Relaxed point defects in Na4Ag2Mg3Li3Te8 (P3m1)

Each is one defect in a periodic cell, named by the atoms that it adds and removes. Nearby atoms may have rearranged, and its site needn't be the most stable one. Unless it was free, the lattice is the bulk crystal's, which may come from another functional.

One Na vacancy (Ag6Li9Mg9Na11Te24), relaxed in r2SCAN:
59
Lattice="9.1103 0 -7.7768 -4.5551 7.8897 -7.7768 4.5551 7.8897 7.7768" pbc="T T T"
Mg 2.303 6.616 -10.935
Mg 4.809 10.537 -10.949
Mg 6.832 6.412 -10.834
Te 2.414 9.305 -10.078
Te 4.493 5.234 -9.898
Te 6.888 9.076 -9.819
Na 6.743 4.009 -7.926
Na 4.525 7.877 -7.912
Na -0.146 7.884 -7.809
Na 6.831 11.858 -7.794
Te 4.591 2.686 -6.131
Te 9.05 10.509 -6.064
Te -0.739 10.736 -6.113
Te 10.072 2.806 -6.03
Te 6.858 6.555 -5.994
Te 2.246 6.651 -5.957
Te 4.379 10.488 -5.993
Te 6.943 14.542 -5.959
Te -2.342 6.455 -5.881
Ag 9.246 5.363 -5.321
Ag 4.62 13.182 -5.178
Li 4.53 5.206 -5.086
Li 6.824 9.258 -5.125
Li 6.484 1.25 -4.997
Ag 0.026 5.199 -5.015
Li 2.142 9.218 -5.004
Li 9.068 13.006 -5.008
Li -1.992 8.822 -4.729
Ag -0.098 10.538 -3.35
Ag 4.539 2.692 -3.314
Ag 9.083 10.507 -3.269
Mg 6.86 6.56 -3.211
Mg 4.517 10.523 -3.196
Mg 2.284 14.435 -3.202
Mg 0.102 2.593 -3.087
Mg 2.28 6.578 -3.135
Mg 11.462 6.704 -3.101
Te 2.367 1.246 -2.202
Te 4.583 5.302 -2.216
Te 9.184 5.287 -2.161
Te 6.784 9.187 -2.221
Te 2.203 9.254 -2.235
Te 0.012 13.156 -2.167
Te 11.429 9.297 -2.061
Te 4.582 13.154 -2.12
Te 0.049 5.222 -2.039
Na 6.819 4.038 -0.241
Na 4.577 7.871 -0.196
Na 9.103 7.935 -0.065
Na 0.093 7.918 -0.031
Na 2.232 11.756 -0.04
Na 6.819 11.808 -0.036
Te 6.785 6.539 1.779
Te 2.41 6.859 1.902
Te 4.572 10.423 1.873
Li 4.501 5.306 2.727
Li 6.988 9.214 2.685
Li 2.153 9.438 2.838
Na 4.689 7.878 7.629
